Relaxed crystal structures

MgV2O6 (Pbcn), relaxed in r2SCAN:
{"group": "Pbcn", "cell": {"a": 13.548, "b": 5.57, "c": 4.8}, "sites": [["Mg", "4c", 0, 0.1825, 0.25], ["V", "8d", 0.1624, 0.3154, 0.7452], ["O", "8d", 0.0837, 0.1219, 0.6022], ["O", "8d", 0.0986, 0.401, 0.0476], ["O", "8d", 0.2464, 0.3617, 0.4021]]}

CaV2O6 (Pbcn), relaxed in r2SCAN:
{"group": "Pbcn", "cell": {"a": 14.184, "b": 5.714, "c": 5.008}, "sites": [["Ca", "4c", 0, 0.2434, 0.25], ["V", "8d", 0.1658, 0.3108, 0.6969], ["O", "8d", 0.0915, 0.1039, 0.6114], ["O", "8d", 0.1027, 0.4433, -0.0328], ["O", "8d", 0.2465, 0.331, 0.3743]]}

CdV2O6 (Pbcn), relaxed in r2SCAN:
{"group": "Pbcn", "cell": {"a": 14.141, "b": 5.76, "c": 4.891}, "sites": [["Cd", "4c", 0, 0.2185, 0.25], ["V", "8d", 0.1667, 0.3123, 0.7282], ["O", "8d", 0.0904, 0.117, 0.616], ["O", "8d", 0.1055, 0.4228, 0.0169], ["O", "8d", 0.2467, 0.3484, 0.3974]]}

CdV2O6 (Pbcn), relaxed in HSEsol:
{"group": "Pbcn", "cell": {"a": 14.006, "b": 5.7, "c": 4.835}, "sites": [["Cd", "4c", 0, 0.2198, 0.25], ["V", "8d", 0.1669, 0.3128, 0.7289], ["O", "8d", 0.0909, 0.1189, 0.6177], ["O", "8d", 0.106, 0.4222, 0.0186], ["O", "8d", 0.2467, 0.3487, 0.3975]]}

MgNb2O6 (P42/mnm), relaxed in r2SCAN:
{"group": "P4_2/mnm", "cell": {"a": 4.729, "c": 9.184}, "sites": [["Mg", "2a", 0, 0, 0], ["Nb", "4e", 0, 0, 0.3322], ["O", "4f", 0.3106, 0.3106, 0], ["O", "8j", 0.298, 0.298, 0.3247]]}

SrV2O6 (Pbcn), relaxed in r2SCAN:
{"group": "Pbcn", "cell": {"a": 14.53, "b": 6.054, "c": 5.046}, "sites": [["Sr", "4c", 0, 0.2419, 0.25], ["V", "8d", 0.1679, 0.3131, 0.7162], ["O", "8d", 0.0936, 0.1171, 0.648], ["O", "8d", 0.1093, 0.4589, -0.0241], ["O", "8d", 0.2492, 0.3137, 0.4081]]}

BaV2O6 (Pbcn), relaxed in r2SCAN:
{"group": "Pbcn", "cell": {"a": 13.934, "b": 6.784, "c": 5.097}, "sites": [["Ba", "4c", 0, 0.2273, 0.25], ["V", "8d", 0.1709, 0.3307, 0.7434], ["O", "8d", 0.0961, 0.1443, 0.7699], ["O", "8d", 0.1192, 0.4856, 0.0023], ["O", "8d", 0.2239, 0.22, 0.3935]]}

SrV2O6 (Pbcn), no spin, relaxed in r2SCAN:
{"group": "Pbcn", "cell": {"a": 14.173, "b": 6.275, "c": 5.078}, "sites": [["Sr", "4c", 0, 0.24, 0.25], ["V", "8d", 0.1661, 0.3198, 0.7844], ["O", "8d", 0.0932, 0.1201, 0.8259], ["O", "8d", 0.1084, 0.5086, 0.0184], ["O", "8d", 0.2377, 0.2173, 0.4831]]}
